Relaxed point defects in Y3As5O12 (R3)

Each is one defect in a periodic cell, named by the atoms that it adds and removes. Nearby atoms may have rearranged, and its site needn't be the most stable one. Unless it was free, the lattice is the bulk crystal's, which may come from another functional.

N in place of one O atom (As20NO47Y12, charge -1), loosely relaxed in r2SCAN:
80
Lattice="-7.4749 -4.3156 6.1012 0 8.6313 6.1012 -7.4749 4.3156 -6.1012" pbc="T T T"
As -5.542 3.146 -4.06
As -9.45 3.202 -4.073
As -7.442 6.537 -4.016
O -8.859 3.425 -2.277
O -6.022 3.5 -2.255
N -7.499 6.001 -2.23
Y -5.531 1.01 -1.397
Y -11.308 4.281 -1.399
As -7.473 4.405 -1.419
Y -5.644 7.618 -1.422
O -11.277 2.006 -1.332
O -3.578 2.175 -1.333
O -7.578 8.809 -1.327
O -7.493 1.708 -0.439
O -9.712 5.603 -0.427
O -5.227 5.561 -0.43
O -9.708 1.337 0.928
O -11.297 3.791 0.947
O -3.789 3.852 0.94
O -8.923 7.717 0.946
O -5.092 1.25 0.95
O -6.024 7.883 0.956
As -7.905 1.762 1.283
As -5.055 5.207 1.299
As -9.477 5.941 1.298
As -3.558 1.965 1.497
As -11.481 2.119 1.497
As -7.398 8.857 1.5
Y -5.567 -0.976 1.634
Y -13.029 5.314 1.619
Y -3.847 8.603 1.62
O -7.584 0.081 1.714
O -3.762 6.328 1.707
O -11.086 6.519 1.715
O -11.419 -0.503 2.345
O -1.342 3.344 2.326
O -13.577 3.342 2.433
O -9.687 10.12 2.352
O -3.547 -0.497 2.48
O -5.27 10.107 2.476
O -11.191 2.19 3.249
O -3.775 2.148 3.251
O -7.454 8.589 3.258
O -8.93 -0.905 3.989
O -6.009 -0.702 3.991
O -12.582 5.57 3.987
O -2.228 5.702 3.981
O -3.856 8.099 3.98
O -11.273 8.182 3.981
As -9.439 -2.683 4.326
As -0.436 6.155 4.322
As -12.55 9.508 4.325
Y -11.19 0.112 4.485
As -7.384 0.285 4.513
Y -1.933 3.169 4.47
As -11.047 6.252 4.524
As -3.991 6.416 4.521
Y -9.247 9.628 4.489
As -5.44 3.14 4.963
As -9.527 3.166 4.967
As -7.456 6.635 4.993
O -9.699 1.472 5.384
O -3.878 3.816 5.384
O -8.835 7.645 5.388
O -5.236 1.499 5.509
O -11.061 3.789 5.505
O -6.14 7.647 5.523
O -7.421 0.079 6.27
O -11.228 6.421 6.283
O -3.762 6.507 6.282
O -8.846 3.462 6.788
O -6.04 3.6 6.776
O -7.561 5.937 6.808
Y -9.218 0.976 7.507
Y -3.708 4.461 7.506
Y -9.496 7.501 7.512
As -7.478 4.314 7.636
O -7.495 1.782 8.69
O -9.686 5.61 8.694
O -5.249 5.58 8.693

N in place of one O atom (As20NO47Y12, charge +1), loosely relaxed in r2SCAN:
80
Lattice="-7.4749 -4.3156 6.1012 0 8.6313 6.1012 -7.4749 4.3156 -6.1012" pbc="T T T"
As -7.443 6.846 -4.092
As -9.46 3.252 -4.042
N -7.626 5.972 -2.577
O -8.876 3.423 -2.255
O -6.057 3.517 -2.24
Y -3.908 4.291 -1.572
As -7.441 4.402 -1.566
Y -11.278 4.36 -1.358
Y -5.701 7.695 -1.411
O -7.645 8.79 -1.447
O -3.654 2.102 -1.35
O -11.231 2.055 -1.22
O -5.316 5.655 -0.485
O -9.725 5.793 -0.479
O -7.503 1.743 -0.402
O -5.144 1.272 0.925
O -3.938 3.893 0.852
O -8.883 7.879 0.887
O -6.049 8.005 0.859
O -11.162 3.87 0.972
O -9.629 1.471 1.055
As -5.192 5.235 1.242
As -9.31 6.092 1.218
As -7.766 1.878 1.334
As -3.62 1.999 1.433
As -11.325 2.175 1.39
As -7.398 9.014 1.446
Y -3.796 8.596 1.487
Y -9.267 -1.108 1.641
Y -5.552 -0.931 1.629
O -3.9 6.36 1.686
Y -12.822 5.547 1.777
O -10.9 6.613 1.82
O -7.509 0.226 1.909
O -1.34 3.572 2.072
O -13.55 3.515 2.328
O -11.256 -0.485 2.359
O -5.184 10.13 2.364
O -9.692 10.167 2.375
O -3.57 -0.45 2.524
O -3.788 2.203 3.188
O -7.44 8.731 3.209
O -11.209 2.278 3.293
O -2.257 5.769 3.878
O -3.785 8.195 3.967
O -8.716 -1.324 4.124
O -12.59 5.729 4.053
O -11.249 8.229 4.076
O -6.015 -0.923 4.188
Y -2.095 3.271 4.307
As -0.441 6.16 4.253
As -12.562 9.634 4.349
As -2.24 9.779 4.341
As -9.849 2.968 4.397
As -3.991 6.493 4.518
Y -9.235 9.645 4.506
As -11.047 6.427 4.565
Y -5.664 9.703 4.567
As -5.603 3.144 5.141
As -7.432 -0.676 5.153
O -9.709 1.399 5.226
As -7.482 6.6 5.153
O -11.064 3.783 5.382
O -3.996 3.845 5.377
O -8.819 7.683 5.543
O -6.144 7.668 5.522
O -5.323 1.472 5.623
O -3.704 6.567 6.257
O -7.295 -2.231 6.44
O -11.313 6.552 6.397
O -8.867 3.526 7.01
O -6.028 3.568 6.953
O -7.488 5.985 6.969
Y -9.347 1.309 7.444
Y -3.664 4.547 7.48
As -12.621 7.355 7.646
As -7.529 4.305 7.834
O -7.464 1.785 8.621
O -9.743 5.551 8.675
O -5.137 5.656 8.715

N in place of one O atom (As20NO47Y12, atomic moments summing to 0.7 μB), loosely relaxed in r2SCAN:
80
Lattice="-7.4749 -4.3156 6.1012 0 8.6313 6.1012 -7.4749 4.3156 -6.1012" pbc="T T T"
As -9.462 3.221 -4.037
As -5.538 3.155 -4.046
As -7.458 6.555 -4.044
O -6.055 3.469 -2.251
N -7.492 6.002 -2.262
O -8.91 3.46 -2.235
Y -5.622 7.576 -1.483
Y -5.689 1.079 -1.411
Y -11.254 4.278 -1.366
As -7.484 4.425 -1.415
O -11.317 2.013 -1.314
O -3.639 2.083 -1.348
O -7.541 8.802 -1.35
O -7.564 1.74 -0.41
O -9.679 5.629 -0.422
O -5.193 5.559 -0.448
O -3.777 3.869 0.924
O -8.922 7.759 0.933
O -6.049 7.889 0.939
O -9.738 1.305 0.958
O -5.12 1.286 0.952
O -11.273 3.775 0.959
As -7.965 1.794 1.313
As -5.049 5.223 1.281
As -9.435 5.982 1.302
As -3.582 1.986 1.505
As -11.495 2.1 1.51
Y -3.914 8.642 1.474
As -7.406 8.897 1.489
Y -5.568 -0.945 1.62
Y -12.975 5.338 1.618
O -3.765 6.364 1.709
O -11.053 6.539 1.716
O -7.583 0.129 1.766
O -1.339 3.388 2.321
O -11.401 -0.54 2.387
O -13.578 3.352 2.387
O -9.711 10.14 2.381
O -3.567 -0.466 2.492
O -5.303 10.095 2.456
O -11.204 2.168 3.263
O -3.808 2.206 3.264
O -7.471 8.641 3.255
O -8.88 -0.839 4.006
O -6.038 -0.696 3.968
O -12.586 5.59 3.986
O -2.174 5.779 4.015
O -11.283 8.187 4.002
O -3.683 8.222 4.054
As -0.305 6.16 4.325
As -12.578 9.509 4.316
As -2.364 9.592 4.323
Y -11.127 0.045 4.518
As -7.491 0.069 4.521
Y -1.905 3.191 4.47
As -11.043 6.265 4.525
As -3.871 6.433 4.55
Y -9.298 9.609 4.509
As -5.378 3.102 4.885
As -9.499 3.166 4.919
As -7.454 6.625 5.049
O -3.866 3.883 5.339
O -9.638 1.472 5.355
O -11.044 3.778 5.444
O -8.823 7.649 5.444
O -5.176 1.497 5.515
O -6.118 7.668 5.503
O -7.434 0.106 6.251
O -11.218 6.399 6.29
O -3.695 6.539 6.293
O -8.804 3.472 6.736
O -6.01 3.611 6.756
O -7.519 5.966 6.849
Y -9.226 1.034 7.524
Y -3.711 4.469 7.497
As -7.439 4.291 7.622
Y -9.464 7.459 7.6
O -7.462 1.79 8.675
O -9.762 5.504 8.674
O -5.243 5.599 8.686
